Relaxed structures: Pnma SrV2O6(100) on P-3m1 MgI2(0001)

2 cells of SrV2O6(100) on 6 of MgI2(0001), with [010] along [1-100]; the film is strained by −0.6% and −1.3% in the plane and +1.2% along its normal. The learned potential PET-MAD placed the film on the substrate, for up to three pairs of terminations. DFT then relaxed up to 6 Å on each side of the interface, with the rest of the substrate held and the rest of the film rigid, and the same atoms of each slab alone.

The interface (36 I, 18 Mg, 96 O, 16 Sr and 32 V atoms), relaxed in r2SCAN+rVV10:
198
Lattice="0 7.1972 0 -12.466 0 0 0 0 56" pbc="T T F"
I -10.391 1.196 6.97
I -6.236 1.196 6.97
I -2.08 1.196 6.97
I -8.313 4.794 6.97
I -4.158 4.794 6.97
I -0.003 4.794 6.97
Mg -10.393 3.593 8.624
Mg -6.238 3.593 8.624
Mg -2.083 3.593 8.624
Mg -8.316 7.192 8.624
Mg -4.16 7.192 8.624
Mg -0.005 7.192 8.624
I -8.316 2.395 10.285
I -4.16 2.395 10.285
I -0.005 2.395 10.285
I -10.393 5.993 10.285
I -6.238 5.993 10.285
I -2.083 5.993 10.285
I -10.388 1.2 13.805
I -6.233 1.2 13.805
I -2.078 1.2 13.805
I -8.311 4.798 13.805
I -4.155 4.798 13.805
I 0 4.798 13.805
Mg -8.311 0 15.471
Mg -4.155 0 15.471
Mg 0 0 15.471
Mg -10.388 3.599 15.471
Mg -6.233 3.599 15.471
Mg -2.078 3.599 15.471
I -8.311 2.399 17.136
I -4.155 2.399 17.136
I 0 2.399 17.136
I -10.388 5.998 17.136
I -6.233 5.998 17.136
I -2.078 5.998 17.136
I -6.235 1.2 20.603
I -8.346 4.776 20.63
I -4.122 4.768 20.626
I -10.418 1.161 20.673
I -2.056 1.174 20.68
I -0.003 4.77 20.709
Mg -10.376 3.568 22.339
Mg -6.236 3.571 22.276
Mg -8.308 7.185 22.287
Mg -4.154 7.186 22.282
Mg -2.11 3.573 22.355
Mg 0 7.154 22.378
I -6.22 5.966 23.85
I -8.324 2.368 23.965
I -4.185 2.367 23.993
I -0.007 2.373 24.018
I -10.362 5.97 24.049
I -2.096 5.973 24.029
O -6.594 0.635 26.349
O -6.592 4.088 26.35
V -6.905 0.566 27.893
V -6.904 4.154 27.894
O -8.575 0.562 28.154
O -8.575 4.156 28.153
O -6.445 5.959 28.312
O -6.456 2.36 28.351
O -11.706 0.551 28.956
O -11.707 4.158 28.955
Sr -9.903 2.359 29.226
Sr -9.903 5.957 29.219
O -5.89 0.56 29.79
O -5.89 4.161 29.789
O -1.714 0.554 30.012
O -1.714 4.153 30.012
V -6.308 2.36 30.269
V -6.303 5.959 30.254
V -0.123 0.554 30.358
V -0.123 4.153 30.358
O -7.818 2.361 30.813
O -7.816 5.96 30.788
O -12.273 2.354 30.887
O -12.275 5.952 30.889
O -10.026 0.563 31.108
O -10.026 4.165 31.108
Sr -3.608 0.556 31.624
O -5.241 2.361 31.618
Sr -3.608 4.156 31.624
O -5.249 5.959 31.613
O -0.052 0.553 32.464
O -0.052 4.151 32.464
O -2.129 2.35 32.568
O -2.13 5.948 32.569
V -9.798 0.569 32.742
V -9.798 4.169 32.742
V -0.502 2.352 32.834
V -0.502 5.95 32.834
O -8.181 0.56 33.069
O -10.287 2.37 33.097
O -8.181 4.164 33.068
O -10.289 5.969 33.097
O -4.852 0.593 33.792
O -4.852 4.192 33.792
Sr -6.657 2.362 34.057
Sr -6.657 5.96 34.057
O -0.26 2.339 34.484
O -0.26 5.938 34.484
O -10.579 0.576 34.666
O -10.579 4.174 34.666
O -2.485 0.462 34.911
O -2.485 4.061 34.911
V -10.277 2.389 35.159
V -10.277 5.988 35.159
V -4.043 0.589 35.282
V -4.043 4.188 35.282
O -8.718 2.262 35.527
O -8.718 5.861 35.527
O -4.347 2.375 35.774
O -4.347 5.973 35.774
O -6.5 0.536 35.954
O -6.5 4.134 35.954
Sr -0.424 0.564 36.381
Sr -0.424 4.163 36.381
O -11.084 2.393 36.65
O -11.084 5.992 36.65
O -4.067 0.581 37.355
O -1.984 2.32 37.386
O -4.067 4.179 37.355
O -1.984 5.919 37.386
V -6.716 0.537 37.611
V -6.716 4.136 37.611
V -3.593 2.395 37.717
V -3.593 5.993 37.717
O -8.326 0.617 37.94
O -8.326 4.215 37.94
O -6.24 2.35 37.976
O -6.24 5.949 37.976
O -11.691 0.539 38.68
O -11.691 4.138 38.68
Sr -9.886 2.368 38.944
Sr -9.886 5.967 38.944
O -3.808 2.395 39.375
O -3.808 5.994 39.375
O -5.961 0.556 39.554
O -5.961 4.155 39.554
O -1.595 0.672 39.794
O -1.595 4.271 39.794
V -6.265 2.341 40.049
V -6.265 5.939 40.049
V -0.037 0.54 40.167
V -0.037 4.138 40.167
O -7.823 2.475 40.418
O -7.823 6.073 40.418
O -12.198 2.355 40.661
O -12.198 5.954 40.661
O -10.039 0.597 40.842
O -10.039 4.196 40.842
Sr -3.653 0.57 41.274
Sr -3.653 4.168 41.274
O -5.458 2.337 41.538
O -5.458 5.936 41.538
O -0.028 0.561 42.221
O -0.028 4.159 42.221
O -2.132 2.37 42.252
O -2.132 5.969 42.252
V -9.798 0.582 42.491
V -9.798 4.181 42.491
V -0.514 2.362 42.575
V -0.514 5.961 42.575
O -8.174 0.586 42.766
O -8.174 4.185 42.766
O -10.243 2.38 42.867
O -10.243 5.979 42.867
O -5.065 0.572 43.736
Sr -6.692 2.376 43.718
O -5.065 4.171 43.736
Sr -6.692 5.975 43.718
O -0.277 2.368 44.206
O -0.277 5.967 44.206
O -10.498 0.581 44.435
O -10.498 4.179 44.435
O -2.508 0.572 44.566
O -2.508 4.171 44.566
V -10.184 2.381 44.969
V -10.184 5.979 44.969
V -4.019 0.571 45.104
V -4.019 4.169 45.104
O -8.594 2.383 45.323
O -8.594 5.982 45.323
O -4.426 2.371 45.566
O -4.426 5.969 45.566
Sr -0.423 0.574 46.073
Sr -0.423 4.172 46.073
O -11.068 2.38 46.373
O -11.068 5.979 46.373
O -3.862 0.572 47.043
O -3.862 4.171 47.043
O -1.726 2.374 47.163
O -1.726 5.973 47.163
V -3.386 2.372 47.481
V -3.386 5.97 47.481
O -3.616 2.373 49.034
O -3.616 5.971 49.034

The strained slab of Pnma SrV2O6(100) alone (96 O, 16 Sr and 32 V atoms), relaxed in r2SCAN+rVV10:
144
Lattice="0 7.1972 0 -12.466 0 0 0 0 35.84" pbc="T T F"
O -6.681 0.559 6.549
O -6.681 4.157 6.549
V -6.928 0.559 8.102
V -6.928 4.157 8.102
O -8.59 0.559 8.419
O -8.59 4.157 8.419
O -6.459 2.358 8.545
O -6.459 5.957 8.545
O -11.715 0.555 9.206
O -11.715 4.153 9.206
Sr -9.9 2.358 9.499
Sr -9.9 5.956 9.499
O -5.887 0.559 10.015
O -5.887 4.157 10.015
O -1.719 0.553 10.267
O -1.719 4.152 10.267
V -6.301 2.357 10.483
V -6.301 5.956 10.483
V -0.128 0.553 10.611
V -0.128 4.152 10.611
O -7.81 2.359 11.032
O -7.81 5.957 11.032
O -12.281 2.353 11.144
O -12.281 5.951 11.144
O -10.034 0.564 11.368
O -10.034 4.162 11.368
O -5.247 2.359 11.845
O -5.247 5.958 11.845
Sr -3.62 0.556 11.874
Sr -3.62 4.154 11.874
O -0.063 0.552 12.72
O -0.063 4.151 12.72
O -2.14 2.349 12.825
O -2.14 5.947 12.825
V -9.802 0.57 13.002
V -9.802 4.168 13.002
V -0.514 2.351 13.089
V -0.514 5.95 13.089
O -8.184 0.562 13.323
O -8.184 4.161 13.323
O -10.29 2.37 13.355
O -10.29 5.968 13.355
O -4.86 0.593 14.047
O -4.86 4.192 14.047
Sr -6.665 2.361 14.312
Sr -6.665 5.96 14.312
O -0.268 2.339 14.739
O -0.268 5.938 14.739
O -10.587 0.575 14.92
O -10.587 4.174 14.92
O -2.493 0.462 15.166
O -2.493 4.061 15.166
V -10.285 2.389 15.414
V -10.285 5.987 15.414
V -4.051 0.589 15.536
V -4.051 4.187 15.536
O -8.726 2.262 15.782
O -8.726 5.861 15.782
O -4.355 2.374 16.029
O -4.355 5.973 16.029
O -6.508 0.535 16.209
O -6.508 4.134 16.209
Sr -0.432 0.564 16.635
Sr -0.432 4.163 16.635
O -11.092 2.393 16.904
O -11.092 5.992 16.904
O -4.075 0.58 17.609
O -1.992 2.32 17.641
O -4.075 4.179 17.609
O -1.992 5.919 17.641
V -6.724 0.537 17.866
V -6.724 4.136 17.866
V -3.601 2.394 17.972
V -3.601 5.993 17.972
O -8.334 0.616 18.195
O -6.248 2.35 18.23
O -8.334 4.215 18.195
O -6.248 5.949 18.23
O -11.699 0.539 18.935
O -11.699 4.138 18.935
Sr -9.894 2.368 19.199
Sr -9.894 5.966 19.199
O -3.816 2.395 19.63
O -3.816 5.993 19.63
O -5.969 0.556 19.809
O -5.969 4.155 19.809
O -1.603 0.672 20.049
O -1.603 4.271 20.049
V -6.273 2.34 20.303
V -6.273 5.939 20.303
V -0.045 0.539 20.421
V -0.045 4.138 20.421
O -7.831 2.475 20.673
O -7.831 6.073 20.673
O -12.206 2.355 20.915
O -12.206 5.954 20.915
O -10.047 0.597 21.097
O -10.047 4.195 21.097
Sr -3.661 0.569 21.529
Sr -3.661 4.168 21.529
O -5.466 2.337 21.793
O -5.466 5.936 21.793
O -0.036 0.561 22.476
O -2.14 2.37 22.507
O -0.036 4.159 22.476
O -2.14 5.968 22.507
V -9.806 0.582 22.746
V -9.806 4.18 22.746
V -0.522 2.362 22.829
V -0.522 5.961 22.829
O -8.182 0.586 23.021
O -8.182 4.184 23.021
O -10.251 2.38 23.122
O -10.251 5.979 23.122
O -5.073 0.572 23.991
Sr -6.7 2.376 23.973
O -5.073 4.171 23.991
Sr -6.7 5.975 23.973
O -0.285 2.368 24.46
O -0.285 5.966 24.46
O -10.506 0.581 24.69
O -10.506 4.179 24.69
O -2.516 0.572 24.82
O -2.516 4.171 24.82
V -10.192 2.38 25.223
V -10.192 5.979 25.223
V -4.027 0.57 25.358
V -4.027 4.169 25.358
O -8.602 2.383 25.577
O -8.602 5.981 25.577
O -4.434 2.371 25.82
O -4.434 5.969 25.82
Sr -0.431 0.574 26.328
Sr -0.431 4.172 26.328
O -11.076 2.38 26.627
O -11.076 5.979 26.627
O -3.87 0.572 27.297
O -3.87 4.171 27.297
O -1.734 2.374 27.418
O -1.734 5.973 27.418
V -3.394 2.372 27.736
V -3.394 5.97 27.736
O -3.624 2.372 29.289
O -3.624 5.971 29.289
